Relaxed structures: Fm-3m TaN(100) on C2/m TaTe2(20-1)

11 cells of TaN(100) on 3 of TaTe2(20-1), with [012] along [1-12]; the film is strained by +4.6% and −3.8% in the plane and +0.2% along its normal. The learned potential PET-MAD placed the film on the substrate, for up to three pairs of terminations. DFT then relaxed up to 6 Å on each side of the interface, with the rest of the substrate held and the rest of the film rigid, and the same atoms of each slab alone.

The interface (66 N, 84 Ta and 36 Te atoms), relaxed in r2SCAN+rVV10:
186
Lattice="-1.8355 9.6761 0 -11.0127 0 0 0 0 38.4" pbc="T T F"
Te -9.185 5.479 6.936
Te -5.514 5.479 6.936
Te -1.843 5.479 6.936
Te -11.02 8.559 6.894
Te -7.349 8.559 6.894
Te -3.678 8.559 6.894
Te -11.023 2.148 7.395
Te -7.352 2.148 7.395
Te -3.681 2.148 7.395
Ta -9.182 9.24 8.808
Ta -5.511 9.24 8.808
Ta -1.84 9.24 8.808
Ta -9.185 3.697 8.923
Ta -5.515 3.697 8.923
Ta -1.844 3.697 8.923
Ta -11.022 6.461 8.862
Ta -7.351 6.461 8.862
Ta -3.68 6.461 8.862
Te -9.188 1.117 10.303
Te -5.517 1.117 10.303
Te -1.846 1.117 10.303
Te -11.02 4.381 10.836
Te -7.349 4.381 10.836
Te -3.678 4.381 10.836
Te -9.183 7.434 10.779
Te -5.512 7.434 10.779
Te -1.841 7.434 10.779
Te -10.969 1.916 13.684
Te -7.392 1.884 13.682
Te -10.983 8.492 13.674
Te -7.411 8.491 13.712
Te -3.698 1.909 13.771
Te -3.686 8.559 13.933
Te -9.172 5.126 14.203
Te -5.555 5.126 14.213
Te -1.88 5.226 14.295
Ta -5.622 2.615 15.613
Ta -1.752 2.651 15.601
Ta -9.153 2.611 15.666
Ta -10.913 6.736 15.693
Ta -7.348 6.701 15.701
Ta -9.24 9.546 15.705
Ta -5.775 9.469 15.693
Ta -12.549 9.579 15.669
Ta -3.895 6.671 15.763
Te -11.034 4.239 17.215
Te -3.665 4.028 17.259
Te -7.368 4.144 17.294
Te -1.808 0.747 17.432
Te -1.86 7.431 17.493
Te -5.589 0.9 17.608
Te -9.156 7.391 17.6
Te -9.177 0.828 17.712
Te -5.648 7.474 17.673
N -1.164 2.683 20.075
N -2.471 5.408 20.138
N -5.291 3.573 20.221
N -10.986 6.948 20.248
N -3.72 0.931 20.278
Ta -3.219 3.403 20.28
N -9.366 4.513 20.259
Ta -11.434 4.615 20.288
N -4.015 8.062 20.348
N -8.135 8.949 20.335
N -10.65 0.017 20.382
Ta -1.662 0.702 20.385
N -7.912 1.746 20.401
Ta -10.031 2.252 20.448
Ta -7.364 3.972 20.397
N -6.867 6.082 20.361
Ta -8.919 6.884 20.405
Ta -1.964 7.469 20.386
Ta -6.131 8.139 20.43
Ta -5.762 1.333 20.459
Ta -4.662 5.76 20.453
Ta -10.325 9.2 20.472
Ta -3.776 1.062 22.425
Ta -1.092 2.642 22.357
Ta -5.279 3.395 22.426
Ta -9.404 4.247 22.425
Ta -2.619 5.287 22.356
Ta -10.971 7.176 22.428
Ta -7.927 1.994 22.493
N -11.496 4.897 22.514
Ta -6.763 6.368 22.486
Ta -4.156 7.77 22.453
Ta -8.226 8.674 22.48
Ta -12.397 9.496 22.495
N -1.664 0.425 22.569
N -10.063 2.066 22.616
N -3.15 3.16 22.588
N -7.264 4.171 22.612
N -4.755 5.623 22.632
N -8.918 6.506 22.611
N -2.084 7.407 22.626
N -6.093 8.579 22.642
N -10.243 9.407 22.626
N -5.921 1.238 22.66
N -1.066 2.716 24.61
N -2.551 5.347 24.624
N -10.573 0.079 24.686
N -3.713 0.977 24.663
N -7.899 1.825 24.708
N -5.224 3.588 24.662
N -9.41 4.481 24.655
N -6.725 6.239 24.691
N -10.905 7.092 24.658
N -4.052 7.992 24.665
N -8.222 8.872 24.693
Ta -1.644 0.529 24.879
Ta -5.808 1.385 24.881
Ta -9.993 2.284 24.874
Ta -3.133 3.178 24.898
Ta -7.316 4.041 24.868
Ta -11.487 4.914 24.879
Ta -4.637 5.774 24.877
Ta -8.823 6.657 24.874
Ta -1.972 7.559 24.881
Ta -6.128 8.463 24.886
Ta -10.312 9.303 24.871
Ta -3.938 0.572 26.873
Ta -8.11 1.452 26.873
Ta -1.269 2.331 26.873
Ta -5.44 3.211 26.873
Ta -9.612 4.091 26.873
Ta -2.77 4.97 26.873
Ta -6.942 5.85 26.873
Ta -11.113 6.73 26.873
Ta -4.272 7.609 26.873
Ta -8.444 8.489 26.873
Ta -12.615 9.369 26.873
N -1.859 0.108 27.034
N -6.03 0.988 27.034
N -10.202 1.867 27.034
N -3.361 2.747 27.034
N -7.532 3.626 27.034
N -11.704 4.506 27.034
N -4.862 5.386 27.034
N -9.034 6.265 27.034
N -2.193 7.145 27.034
N -6.364 8.025 27.034
N -10.536 8.904 27.034
N -3.868 0.713 29.062
N -8.04 1.593 29.062
N -1.199 2.472 29.062
N -5.37 3.352 29.062
N -9.542 4.232 29.062
N -2.7 5.111 29.062
N -6.872 5.991 29.062
N -11.043 6.871 29.062
N -4.202 7.75 29.062
N -8.373 8.63 29.062
N -12.545 9.509 29.062
Ta -1.789 0.269 29.289
Ta -5.961 1.149 29.289
Ta -10.132 2.028 29.289
Ta -3.291 2.908 29.289
Ta -7.462 3.788 29.289
Ta -11.634 4.667 29.289
Ta -4.793 5.547 29.289
Ta -8.964 6.427 29.289
Ta -2.123 7.306 29.289
Ta -6.295 8.186 29.289
Ta -10.466 9.066 29.289
Ta -3.982 0.538 31.211
Ta -8.153 1.418 31.211
Ta -1.312 2.298 31.211
Ta -5.483 3.177 31.211
Ta -9.655 4.057 31.211
Ta -2.814 4.937 31.211
Ta -6.985 5.816 31.211
Ta -11.156 6.696 31.211
Ta -4.315 7.575 31.211
Ta -8.487 8.455 31.211
Ta -12.658 9.335 31.211
N -1.891 0.105 31.56
N -6.062 0.985 31.56
N -10.234 1.864 31.56
N -3.393 2.744 31.56
N -7.564 3.624 31.56
N -11.736 4.503 31.56
N -4.894 5.383 31.56
N -9.066 6.263 31.56
N -2.224 7.142 31.56
N -6.396 8.022 31.56
N -10.568 8.902 31.56

The strained slab of Fm-3m TaN(100) alone (66 N and 66 Ta atoms), relaxed in r2SCAN+rVV10:
132
Lattice="-1.8355 9.6761 0 -11.0127 0 0 0 0 25.6" pbc="T T F"
N -0.816 3.135 6.993
N -10.301 0.457 7.108
N -3.475 1.374 7.097
N -9.195 4.779 7.096
N -2.314 5.772 7.05
N -6.445 6.615 7.127
N -10.702 7.36 7.106
N -3.824 8.447 7.082
N -4.968 4.025 7.158
N -7.681 2.054 7.294
N -8.016 9.191 7.256
Ta -11.278 5.252 7.435
Ta -1.373 1.01 7.457
Ta -5.519 1.923 7.521
Ta -9.762 2.655 7.479
Ta -2.867 3.649 7.473
Ta -7.069 4.475 7.504
Ta -4.37 6.29 7.478
Ta -8.548 6.894 7.49
Ta -1.78 7.973 7.468
Ta -5.881 8.901 7.489
Ta -10.13 9.454 7.493
Ta -10.396 0.18 9.398
Ta -3.598 1.139 9.394
Ta -0.859 2.954 9.363
Ta -5.052 3.706 9.424
Ta -9.201 4.559 9.419
Ta -2.407 5.503 9.374
Ta -6.582 6.571 9.431
Ta -10.696 7.495 9.421
Ta -3.88 8.158 9.388
Ta -7.714 2.255 9.468
N -11.27 5.193 9.525
Ta -8.065 8.951 9.459
N -8.234 0.012 9.599
N -1.47 0.724 9.57
N -5.704 1.524 9.638
N -9.84 2.37 9.599
N -2.961 3.316 9.618
N -7.063 4.399 9.642
N -4.511 5.959 9.595
N -8.716 6.774 9.614
N -1.808 7.669 9.6
N -5.946 8.671 9.643
N -10.36 0.356 11.618
N -3.506 1.249 11.616
N -0.839 3.002 11.588
N -5.002 3.872 11.637
N -9.195 4.749 11.624
N -2.344 5.636 11.605
N -6.5 6.541 11.633
N -10.684 7.4 11.616
N -3.836 8.277 11.612
N -7.675 2.125 11.661
N -8.008 9.149 11.651
Ta -1.423 0.835 11.868
Ta -5.592 1.689 11.876
Ta -9.77 2.562 11.861
Ta -2.909 3.46 11.873
Ta -7.079 4.367 11.88
Ta -11.275 5.23 11.871
Ta -4.42 6.095 11.866
Ta -8.597 6.953 11.861
Ta -1.753 7.846 11.864
Ta -5.9 8.757 11.891
Ta -10.104 9.62 11.874
Ta -3.722 0.873 13.854
Ta -7.893 1.752 13.854
Ta -1.052 2.632 13.854
Ta -5.223 3.511 13.854
Ta -9.395 4.391 13.854
Ta -2.554 5.271 13.854
Ta -6.725 6.15 13.854
Ta -10.897 7.03 13.854
Ta -4.055 7.91 13.854
Ta -8.227 8.789 13.854
Ta -12.398 9.669 13.854
N -1.642 0.408 14.015
N -5.813 1.288 14.015
N -9.985 2.167 14.015
N -3.144 3.047 14.015
N -7.315 3.927 14.015
N -11.487 4.806 14.015
N -4.646 5.686 14.015
N -8.817 6.566 14.015
N -1.976 7.445 14.015
N -6.147 8.325 14.015
N -10.319 9.205 14.015
N -10.493 0.134 16.043
N -3.651 1.013 16.043
N -7.823 1.893 16.043
N -0.982 2.773 16.043
N -5.153 3.652 16.043
N -9.325 4.532 16.043
N -2.483 5.412 16.043
N -6.655 6.291 16.043
N -10.826 7.171 16.043
N -3.985 8.05 16.043
N -8.157 8.93 16.043
Ta -1.572 0.57 16.27
Ta -5.744 1.449 16.27
Ta -9.915 2.329 16.27
Ta -3.074 3.208 16.27
Ta -7.246 4.088 16.27
Ta -11.417 4.968 16.27
Ta -4.576 5.847 16.27
Ta -8.747 6.727 16.27
Ta -1.906 7.607 16.27
Ta -6.078 8.486 16.27
Ta -10.249 9.366 16.27
Ta -3.765 0.839 18.192
Ta -7.936 1.718 18.192
Ta -1.095 2.598 18.192
Ta -5.266 3.478 18.192
Ta -9.438 4.357 18.192
Ta -2.597 5.237 18.192
Ta -6.768 6.117 18.192
Ta -10.94 6.996 18.192
Ta -4.098 7.876 18.192
Ta -8.27 8.756 18.192
Ta -12.441 9.635 18.192
N -1.674 0.406 18.541
N -5.846 1.285 18.541
N -10.017 2.165 18.541
N -3.176 3.045 18.541
N -7.347 3.924 18.541
N -11.519 4.804 18.541
N -4.677 5.683 18.541
N -8.849 6.563 18.541
N -2.008 7.443 18.541
N -6.179 8.322 18.541
N -10.351 9.202 18.541
